Relaxed structures from a DFT study of SiMe3F adsorbed on bare W(110)

They can include metastable forms and reference structures, such as a clean host or a free molecule. Learned potentials proposed many of the starting structures, and made any amorphous part.

A slab (C3FH9SiW64), relaxed in r2SCAN+rVV10 with the first 32 atoms held:
78
Lattice="10.9511 0 0 -3.6504 10.3248 0 0 0 28" pbc="T T F"
W 0.913 1.291 5
W 3.65 1.291 5
W 6.388 1.291 5
W 9.126 1.291 5
W 0 3.872 5
W 2.738 3.872 5
W 5.476 3.872 5
W 8.213 3.872 5
W -0.913 6.453 5
W 1.825 6.453 5
W 4.563 6.453 5
W 7.301 6.453 5
W -1.825 9.034 5
W 0.913 9.034 5
W 3.65 9.034 5
W 6.388 9.034 5
W 0 0 7.235
W 2.738 0 7.235
W 5.476 0 7.235
W 8.213 0 7.235
W -0.913 2.581 7.235
W 1.825 2.581 7.235
W 4.563 2.581 7.235
W 7.301 2.581 7.235
W -1.825 5.162 7.235
W 0.913 5.162 7.235
W 3.65 5.162 7.235
W 6.388 5.162 7.235
W -2.738 7.744 7.235
W 0 7.744 7.235
W 2.738 7.744 7.235
W 5.476 7.744 7.235
W 0.913 1.291 9.479
W 3.651 1.29 9.476
W 6.389 1.291 9.475
W 9.126 1.29 9.48
W -0.001 3.872 9.476
W 2.739 3.874 9.48
W 5.467 3.878 9.483
W 8.213 3.871 9.475
W 1.833 6.447 9.481
W -0.912 6.454 9.475
W 4.561 6.451 9.48
W 7.302 6.452 9.476
W -1.825 9.034 9.481
W 0.912 9.033 9.475
W 3.65 9.035 9.476
W 6.387 9.034 9.48
W 5.476 -0.001 11.64
W 8.214 0.005 11.645
W 1.814 2.569 11.632
W 4.559 2.565 11.628
W 7.3 2.581 11.64
W 10.034 2.578 11.645
W -1.825 5.162 11.64
W 0.897 5.154 11.626
W 6.401 5.171 11.628
W -2.734 7.745 11.643
W 0.003 7.741 11.642
W 2.741 7.76 11.626
W 5.483 7.758 11.632
W -0.913 10.32 11.642
W 0 0 11.65
W 3.651 5.162 11.714
F 3.589 5.207 14.018
H 4.838 2.398 14.602
H 6.634 4.84 14.598
H 3.185 2.479 15.226
H 6.078 6.391 15.241
C 4.207 2.828 15.389
Si 4.308 4.673 15.416
C 6.043 5.31 15.392
H 4.556 2.417 16.341
H 6.541 5.085 16.34
H 2.23 5.109 16.662
C 3.268 5.439 16.741
H 3.283 6.528 16.671
H 3.634 5.161 17.732

A slab (C3FH9SiW64), relaxed in r2SCAN+rVV10 with the first 32 atoms held:
78
Lattice="10.9511 0 0 -3.6504 10.3248 0 0 0 28" pbc="T T F"
W 0.913 1.291 5
W 3.65 1.291 5
W 6.388 1.291 5
W 9.126 1.291 5
W 0 3.872 5
W 2.738 3.872 5
W 5.476 3.872 5
W 8.213 3.872 5
W -0.913 6.453 5
W 1.825 6.453 5
W 4.563 6.453 5
W 7.301 6.453 5
W -1.825 9.034 5
W 0.913 9.034 5
W 3.65 9.034 5
W 6.388 9.034 5
W 0 0 7.235
W 2.738 0 7.235
W 5.476 0 7.235
W 8.213 0 7.235
W -0.913 2.581 7.235
W 1.825 2.581 7.235
W 4.563 2.581 7.235
W 7.301 2.581 7.235
W -1.825 5.162 7.235
W 0.913 5.162 7.235
W 3.65 5.162 7.235
W 6.388 5.162 7.235
W -2.738 7.744 7.235
W 0 7.744 7.235
W 2.738 7.744 7.235
W 5.476 7.744 7.235
W 0.913 1.291 9.478
W 3.651 1.289 9.476
W 6.389 1.291 9.475
W 9.126 1.291 9.48
W -0.001 3.872 9.476
W 2.739 3.874 9.479
W 5.467 3.877 9.482
W 8.213 3.871 9.475
W 1.833 6.447 9.482
W -0.912 6.454 9.475
W 4.561 6.45 9.48
W 7.302 6.453 9.476
W -1.825 9.034 9.48
W 0.912 9.033 9.475
W 3.65 9.035 9.476
W 6.388 9.033 9.48
W 5.476 -0.001 11.641
W 8.214 0.006 11.644
W 1.815 2.567 11.631
W 4.559 2.565 11.627
W 7.298 2.583 11.643
W 10.034 2.579 11.643
W -1.825 5.162 11.641
W 0.9 5.153 11.627
W 6.404 5.171 11.626
W -2.732 7.746 11.644
W 0.003 7.742 11.643
W 2.741 7.761 11.626
W 5.485 7.757 11.633
W -0.913 10.32 11.643
W 0.001 0.001 11.651
W 3.651 5.163 11.715
F 3.719 5.248 14.005
H 3.468 2.243 14.74
H 0.977 4.016 14.752
H 5.024 2.876 15.287
H 1.065 5.688 15.317
C 3.95 2.877 15.49
Si 3.268 4.594 15.465
C 1.422 4.672 15.506
H 3.792 2.414 16.468
H 1.043 4.358 16.483
H 5.162 5.721 16.559
H 3.723 6.747 16.567
C 4.077 5.721 16.689
H 3.861 5.41 17.713

A slab (C3FH9SiW64), relaxed in r2SCAN+rVV10 with the first 32 atoms held:
78
Lattice="10.9511 0 0 -3.6504 10.3248 0 0 0 28" pbc="T T F"
W 0.913 1.291 5
W 3.65 1.291 5
W 6.388 1.291 5
W 9.126 1.291 5
W 0 3.872 5
W 2.738 3.872 5
W 5.476 3.872 5
W 8.213 3.872 5
W -0.913 6.453 5
W 1.825 6.453 5
W 4.563 6.453 5
W 7.301 6.453 5
W -1.825 9.034 5
W 0.913 9.034 5
W 3.65 9.034 5
W 6.388 9.034 5
W 0 0 7.235
W 2.738 0 7.235
W 5.476 0 7.235
W 8.213 0 7.235
W -0.913 2.581 7.235
W 1.825 2.581 7.235
W 4.563 2.581 7.235
W 7.301 2.581 7.235
W -1.825 5.162 7.235
W 0.913 5.162 7.235
W 3.65 5.162 7.235
W 6.388 5.162 7.235
W -2.738 7.744 7.235
W 0 7.744 7.235
W 2.738 7.744 7.235
W 5.476 7.744 7.235
W 0.912 1.29 9.48
W 3.651 1.292 9.48
W 6.388 1.29 9.476
W 9.126 1.292 9.475
W 0 3.871 9.475
W 2.737 3.872 9.477
W 5.477 3.874 9.48
W 8.205 3.878 9.482
W 4.572 6.447 9.482
W -0.911 6.453 9.475
W 1.826 6.454 9.475
W 7.299 6.451 9.479
W -1.825 9.034 9.479
W 0.913 9.034 9.48
W 3.649 9.034 9.475
W 6.387 9.035 9.476
W 0 0.005 11.643
W 8.213 0.001 11.64
W 1.82 2.578 11.645
W 4.553 2.568 11.633
W 7.298 2.564 11.626
W 10.036 2.583 11.644
W -1.811 5.171 11.625
W 0.913 5.162 11.642
W 3.635 5.154 11.625
W 0.005 7.745 11.643
W 2.74 7.741 11.642
W -2.728 7.757 11.63
W 5.48 7.759 11.627
W 1.825 10.319 11.644
W 6.388 5.162 11.716
W -0.913 10.324 11.651
F 6.34 5.079 14.008
H 6.121 8.107 14.664
H -2.093 6.759 14.769
H 4.672 7.262 15.226
H 9.016 5.092 15.328
C 5.734 7.426 15.429
Si 6.67 5.832 15.451
C 8.505 6.041 15.515
H 5.818 7.935 16.393
H -2.134 6.402 16.499
H 6.542 3.667 16.615
H 4.961 4.454 16.562
C 6.03 4.628 16.701
H 6.181 4.999 17.718

A slab (C3FH9SiW64), relaxed in r2SCAN+rVV10 with the first 32 atoms held:
78
Lattice="10.9511 0 0 -3.6504 10.3248 0 0 0 28" pbc="T T F"
W 0.913 1.291 5
W 3.65 1.291 5
W 6.388 1.291 5
W 9.126 1.291 5
W 0 3.872 5
W 2.738 3.872 5
W 5.476 3.872 5
W 8.213 3.872 5
W -0.913 6.453 5
W 1.825 6.453 5
W 4.563 6.453 5
W 7.301 6.453 5
W -1.825 9.034 5
W 0.913 9.034 5
W 3.65 9.034 5
W 6.388 9.034 5
W 0 0 7.235
W 2.738 0 7.235
W 5.476 0 7.235
W 8.213 0 7.235
W -0.913 2.581 7.235
W 1.825 2.581 7.235
W 4.563 2.581 7.235
W 7.301 2.581 7.235
W -1.825 5.162 7.235
W 0.913 5.162 7.235
W 3.65 5.162 7.235
W 6.388 5.162 7.235
W -2.738 7.744 7.235
W 0 7.744 7.235
W 2.738 7.744 7.235
W 5.476 7.744 7.235
W 0.913 1.292 9.48
W 3.651 1.29 9.476
W 6.389 1.291 9.475
W 9.125 1.29 9.481
W -0.001 3.872 9.477
W 2.74 3.874 9.481
W 5.468 3.877 9.482
W 8.214 3.87 9.475
W 1.834 6.447 9.481
W -0.911 6.454 9.475
W 4.561 6.451 9.479
W 7.303 6.453 9.475
W -1.825 9.034 9.48
W 0.912 9.034 9.474
W 3.65 9.035 9.476
W 6.388 9.034 9.479
W 5.475 0.001 11.64
W 8.213 0.005 11.644
W 1.816 2.569 11.634
W 4.56 2.565 11.627
W 7.298 2.583 11.644
W 10.034 2.578 11.644
W -1.825 5.162 11.642
W 0.899 5.154 11.625
W 6.404 5.17 11.622
W -2.733 7.745 11.642
W 0.002 7.742 11.641
W 2.742 7.759 11.627
W 5.485 7.756 11.632
W -0.913 10.319 11.644
W 0 -0.001 11.65
W 3.652 5.165 11.716
F 3.649 5.098 14.014
H 5.836 7.287 14.695
H 2.912 8.057 14.659
H 6.342 5.665 15.175
H 1.665 6.968 15.28
Si 3.9 5.929 15.431
C 5.663 6.486 15.42
C 2.686 7.322 15.439
H 5.943 6.869 16.406
H 2.718 7.847 16.398
H 4.243 3.805 16.625
H 2.538 4.266 16.631
C 3.557 4.648 16.722
H 3.672 5.062 17.726

A slab (C3FH9SiW64), relaxed in r2SCAN+rVV10 with the first 32 atoms held:
78
Lattice="10.9511 0 0 -3.6504 10.3248 0 0 0 28" pbc="T T F"
W 0.913 1.291 5
W 3.65 1.291 5
W 6.388 1.291 5
W 9.126 1.291 5
W 0 3.872 5
W 2.738 3.872 5
W 5.476 3.872 5
W 8.213 3.872 5
W -0.913 6.453 5
W 1.825 6.453 5
W 4.563 6.453 5
W 7.301 6.453 5
W -1.825 9.034 5
W 0.913 9.034 5
W 3.65 9.034 5
W 6.388 9.034 5
W 0 0 7.235
W 2.738 0 7.235
W 5.476 0 7.235
W 8.213 0 7.235
W -0.913 2.581 7.235
W 1.825 2.581 7.235
W 4.563 2.581 7.235
W 7.301 2.581 7.235
W -1.825 5.162 7.235
W 0.913 5.162 7.235
W 3.65 5.162 7.235
W 6.388 5.162 7.235
W -2.738 7.744 7.235
W 0 7.744 7.235
W 2.738 7.744 7.235
W 5.476 7.744 7.235
W 0.912 1.29 9.481
W 3.651 1.29 9.476
W 6.389 1.291 9.475
W 9.13 1.287 9.48
W -0.001 3.872 9.477
W 2.736 3.87 9.481
W 5.476 3.872 9.48
W 8.213 3.872 9.475
W -0.912 6.453 9.475
W 1.825 6.453 9.48
W 4.563 6.453 9.481
W 7.302 6.452 9.477
W -1.829 9.037 9.479
W 0.914 9.033 9.474
W 3.649 9.035 9.478
W 6.389 9.036 9.48
W 2.754 0 11.62
W 5.477 0 11.643
W -0.917 2.594 11.626
W 1.83 2.588 11.645
W 4.569 2.583 11.638
W 7.302 2.58 11.643
W -1.824 5.161 11.643
W 0.912 5.169 11.638
W 3.651 5.163 11.646
W 6.388 5.159 11.642
W -0.001 7.745 11.642
W 2.735 7.743 11.642
W 5.47 7.736 11.636
W 8.215 7.728 11.626
W 4.55 10.321 11.631
W 10.947 0.001 11.691
H -2.989 9.949 13.804
H 10.225 0.69 14.336
H 2.31 2.448 14.352
C -3.609 10.307 14.663
H -0.368 9.927 15.024
H 0.827 3.099 15.078
H 6.854 9.422 15.074
C 1.712 2.49 15.275
Si 1.277 0.773 15.828
H 2.326 3.007 16.018
C -0.879 10.015 15.989
H -1.148 9.008 16.314
H 3.487 0.099 16.706
F 0.555 0.88 17.257

A slab (C3FH9SiW64), relaxed in rev-vdW-DF2 with the first 32 atoms held:
78
Lattice="10.9873 0 0 -3.6624 10.3589 0 0 0 28.0924" pbc="T T F"
W 0.916 1.295 5.016
W 3.662 1.295 5.016
W 6.409 1.295 5.016
W 9.156 1.295 5.016
W 0 3.885 5.016
W 2.747 3.885 5.016
W 5.494 3.885 5.016
W 8.24 3.885 5.016
W -0.916 6.474 5.016
W 1.831 6.474 5.016
W 4.578 6.474 5.016
W 7.325 6.474 5.016
W -1.831 9.064 5.016
W 0.916 9.064 5.016
W 3.662 9.064 5.016
W 6.409 9.064 5.016
W 0 0 7.259
W 2.747 0 7.259
W 5.494 0 7.259
W 8.24 0 7.259
W -0.916 2.59 7.259
W 1.831 2.59 7.259
W 4.578 2.59 7.259
W 7.325 2.59 7.259
W -1.831 5.179 7.259
W 0.916 5.179 7.259
W 3.662 5.179 7.259
W 6.409 5.179 7.259
W -2.747 7.77 7.259
W 0 7.77 7.259
W 2.747 7.77 7.259
W 5.494 7.77 7.259
W 0.916 1.296 9.506
W 3.662 1.293 9.503
W 6.41 1.295 9.502
W 9.156 1.295 9.507
W -0.001 3.884 9.504
W 2.749 3.888 9.508
W 5.486 3.89 9.508
W 8.241 3.884 9.502
W -0.915 6.475 9.502
W 1.839 6.469 9.508
W 4.576 6.472 9.508
W 7.326 6.475 9.502
W -1.831 9.064 9.507
W 0.915 9.063 9.502
W 3.662 9.065 9.504
W 6.408 9.063 9.506
W 0 0 11.682
W 5.494 0.001 11.673
W 8.241 0.005 11.677
W 1.821 2.577 11.667
W 4.575 2.575 11.66
W 7.323 2.591 11.673
W 10.067 2.587 11.677
W -1.832 5.179 11.673
W 0.9 5.171 11.659
W 3.665 5.178 11.736
W 6.422 5.188 11.659
W -2.743 7.77 11.675
W 0.003 7.767 11.674
W 2.75 7.786 11.659
W 5.502 7.783 11.667
W -0.915 10.355 11.675
F 3.575 5.238 14.083
H 4.897 2.492 14.751
H 6.618 5.038 14.755
H 3.236 2.512 15.395
H 5.974 6.572 15.392
C 4.252 2.907 15.544
Si 4.274 4.766 15.532
C 5.989 5.483 15.545
H 4.628 2.528 16.508
H 6.479 5.28 16.511
H 2.122 5.144 16.699
H 3.119 6.619 16.702
C 3.149 5.524 16.806
H 3.494 5.288 17.824

A slab (C3FH9SiW64), relaxed in vdW-DF2 with the first 32 atoms held:
78
Lattice="11.2424 0 0 -3.7475 10.5994 0 0 0 28.7448" pbc="T T F"
W 0.937 1.325 5.133
W 3.747 1.325 5.133
W 6.558 1.325 5.133
W 9.369 1.325 5.133
W 0 3.975 5.133
W 2.811 3.975 5.133
W 5.622 3.975 5.133
W 8.431 3.975 5.133
W -0.937 6.625 5.133
W 1.873 6.625 5.133
W 4.684 6.625 5.133
W 7.495 6.625 5.133
W -1.874 9.274 5.133
W 0.937 9.274 5.133
W 3.747 9.274 5.133
W 6.558 9.274 5.133
W 0 0 7.428
W 2.811 0 7.428
W 5.622 0 7.428
W 8.431 0 7.428
W -0.937 2.65 7.428
W 1.873 2.65 7.428
W 4.684 2.65 7.428
W 7.495 2.65 7.428
W -1.874 5.299 7.428
W 0.937 5.299 7.428
W 3.747 5.299 7.428
W 6.558 5.299 7.428
W -2.811 7.95 7.428
W 0 7.95 7.428
W 2.811 7.95 7.428
W 5.622 7.95 7.428
W 0.938 1.327 9.731
W 3.748 1.323 9.727
W 6.559 1.325 9.726
W 9.369 1.325 9.732
W -0.001 3.975 9.729
W 2.813 3.978 9.734
W 5.615 3.979 9.731
W 8.432 3.974 9.726
W -0.936 6.626 9.726
W 1.88 6.62 9.732
W 4.682 6.621 9.733
W 7.497 6.625 9.727
W -1.874 9.275 9.731
W 0.936 9.274 9.726
W 3.747 9.275 9.729
W 6.557 9.273 9.731
W 5.622 0.001 11.949
W 1.864 2.637 11.944
W 4.682 2.634 11.934
W -1.875 5.299 11.95
W 0.921 5.291 11.936
W 6.572 5.307 11.934
W 0.003 7.947 11.95
W 2.813 7.968 11.936
W 5.63 7.963 11.944
W 0 0 11.958
W 8.433 0.005 11.953
W 10.301 2.647 11.953
W 7.493 2.652 11.95
W 3.75 5.298 12.001
W -2.807 7.951 11.951
W -0.937 10.596 11.951
F 3.669 5.361 14.493
H 4.886 2.62 15.363
H 6.657 5.173 15.374
H 3.206 2.688 15.909
H 6.004 6.718 15.933
Si 4.259 4.943 16.011
C 4.213 3.071 16.098
C 5.996 5.64 16.111
H 4.524 2.727 17.09
H 2.049 5.397 17.052
H 6.423 5.459 17.103
H 3.058 6.848 17.062
C 3.067 5.764 17.202
H 3.349 5.562 18.24
